Relaxed surfaces of Rb2HgH4 (Fddd)

Miller indices refer to the conventional cell with roughly a = 7.1 Å, b = 14.9 Å, c = 11.9 Å. A slab's termination, or an adsorbate's site, needn't be the most stable one. Unless it was free, the lattice is the bulk crystal's, which may come from another functional.

A (010) slab (16 H, 4 Hg and 8 Rb atoms), relaxed in r2SCAN:
28
Lattice="6.7701 0 0 -3.0709 6.0336 0 0 0 29.1766" pbc="T T F"
H -1.333 2.726 7.978
H 1.647 3.308 7.978
Hg 0.157 3.017 8.917
Rb 3.332 1.138 8.971
Rb 3.752 4.895 8.971
H 0.52 1.548 9.944
H -0.206 4.486 9.944
H 3.929 1.566 11.709
H 3.155 4.468 11.709
Rb -0.096 1.1 12.702
Hg 3.542 3.017 12.716
Rb 0.41 4.934 12.702
H 2.072 2.689 13.705
H 5.012 3.344 13.705
H 6.548 0.327 15.471
H 0.537 5.706 15.471
Hg 5.078 0 16.461
Rb 1.946 1.917 16.475
Rb -1.631 4.116 16.475
H 4.691 1.451 17.468
H 2.393 4.583 17.468
H 1.33 1.469 19.233
H -1.016 4.565 19.233
Rb 5.288 1.879 20.205
Rb 1.797 4.155 20.205
Hg 1.693 0 20.26
H 3.182 0.291 21.199
H -2.868 5.742 21.199

A (111) slab (16 H, 4 Hg and 8 Rb atoms), relaxed in r2SCAN with the first 14 atoms held:
28
Lattice="6.7701 0 0 -1.8496 8.1039 0 0 0 26.4602" pbc="T T F"
Hg -0.454 2.428 11.13
H 4.846 3.473 11.204
Rb 4.724 6.328 11.51
H 0.701 7.425 11.453
H 1.017 3.234 11.799
H 5.935 0.961 12.11
Rb 3.188 1.714 12.91
Rb 1.139 5.51 13.55
H 5.162 6.263 14.35
H 3.31 3.989 14.661
Rb 6.374 0.896 14.95
H 1.777 7.902 15.007
H -0.518 3.751 15.256
Hg 4.781 4.795 15.33
Rb 4.251 8.014 8.221
H 3.266 0.537 8.754
H -0.39 6.278 9.018
H -0.058 2.202 9.394
Rb 2.565 3.289 9.353
H 2.572 6.144 9.551
Hg 1.029 7.143 9.681
Hg 3.298 0.08 16.779
H 1.756 1.079 16.909
Rb 1.763 3.935 17.108
H 4.386 5.021 17.066
H 4.718 0.945 17.442
H 1.062 6.686 17.706
Rb 4.997 7.313 18.24

A (011) slab (24 H, 6 Hg and 12 Rb atoms), relaxed in r2SCAN with the first 14 atoms held:
42
Lattice="7.0773 0 0 0 9.4807 0 0 0 28.3932" pbc="T T F"
Rb 0.885 0.833 12.529
Rb 2.654 5.573 12.529
H 5.151 4.164 12.728
H 5.465 8.904 12.728
H 3.381 1.006 13.942
H 0.157 5.746 13.942
Hg 6.193 4.294 14.197
Hg 4.423 9.034 14.197
H 0.157 2.841 14.451
H 3.381 7.582 14.451
H 5.151 4.423 15.665
H 5.465 9.164 15.665
Rb 2.654 3.014 15.864
Rb 0.885 7.754 15.864
H 1.247 2.517 7.904
H 2.291 7.257 7.904
Rb 3.364 4.486 8.07
Rb 0.175 9.226 8.07
H 6.212 4.195 9.239
H 4.404 8.935 9.239
Hg 0.438 3.019 9.442
Hg 3.1 7.76 9.442
H 6.819 1.481 10.128
H 3.797 6.222 10.128
H 1.765 3.489 10.606
H 1.773 8.23 10.606
Rb 4.303 1.687 11.144
Rb 6.313 6.427 11.144
Rb 6.313 2.16 17.249
Rb 4.303 6.9 17.249
H 1.773 0.357 17.788
H 1.765 5.098 17.788
H 3.797 2.365 18.265
H 6.819 7.106 18.265
Hg 3.1 0.827 18.951
Hg 0.438 5.568 18.951
H 6.212 4.393 19.154
H 4.404 9.133 19.154
Rb 3.364 4.101 20.323
Rb 0.175 8.841 20.323
H 2.291 1.33 20.489
H 1.247 6.07 20.489

A (110) slab (32 H, 8 Hg and 16 Rb atoms), relaxed in r2SCAN with the first 24 atoms held:
56
Lattice="8.3123 0 0 0 11.5433 0 0 0 28.2408" pbc="T T F"
H 7.97 0.357 12.001
H 3.814 5.415 12.001
Rb 2.468 0.659 12.519
Hg 6.624 1.443 12.519
Hg 2.468 4.329 12.519
Rb 6.624 5.112 12.519
Rb 2.468 7.998 12.519
Rb 6.624 9.317 12.519
H 5.278 0.357 13.038
H 1.122 5.415 13.038
H 7.083 2.529 13.887
H 2.927 3.243 13.887
H 4.659 8.301 14.354
H 0.503 9.014 14.354
H 6.464 6.128 15.203
H 2.308 11.187 15.203
Rb 0.962 2.227 15.721
Rb 5.118 3.545 15.721
Rb 0.962 6.431 15.721
Hg 5.118 7.215 15.721
Hg 0.962 10.1 15.721
Rb 5.118 10.884 15.721
H 3.772 6.128 16.24
H 7.928 11.187 16.24
H 6.875 7.627 7.964
H 2.719 9.688 7.964
H 0.9 5.793 8.759
Rb 4.071 7.284 8.757
Rb 8.228 10.031 8.757
H 5.056 11.521 8.759
Hg 7.652 6.535 9.153
Hg 3.495 10.78 9.153
H 2.251 0.555 9.524
Rb 4.255 2.778 9.544
Rb 0.098 2.994 9.544
H 6.407 5.216 9.524
H 7.843 7.576 10.681
H 3.687 9.739 10.681
H 6.262 2.593 11.203
H 2.106 3.178 11.203
H 5.48 8.365 17.038
H 1.324 8.95 17.038
H 3.899 1.804 17.56
H 8.055 3.968 17.56
H 1.179 6.327 18.716
Rb 7.487 8.55 18.696
Rb 3.331 8.765 18.696
H 5.335 10.988 18.716
Hg 4.091 0.764 19.088
Hg 8.247 5.008 19.088
H 2.53 0.022 19.482
Rb 7.671 1.512 19.484
Rb 3.515 4.26 19.484
H 6.686 5.75 19.482
H 4.867 1.855 20.277
H 0.711 3.916 20.277
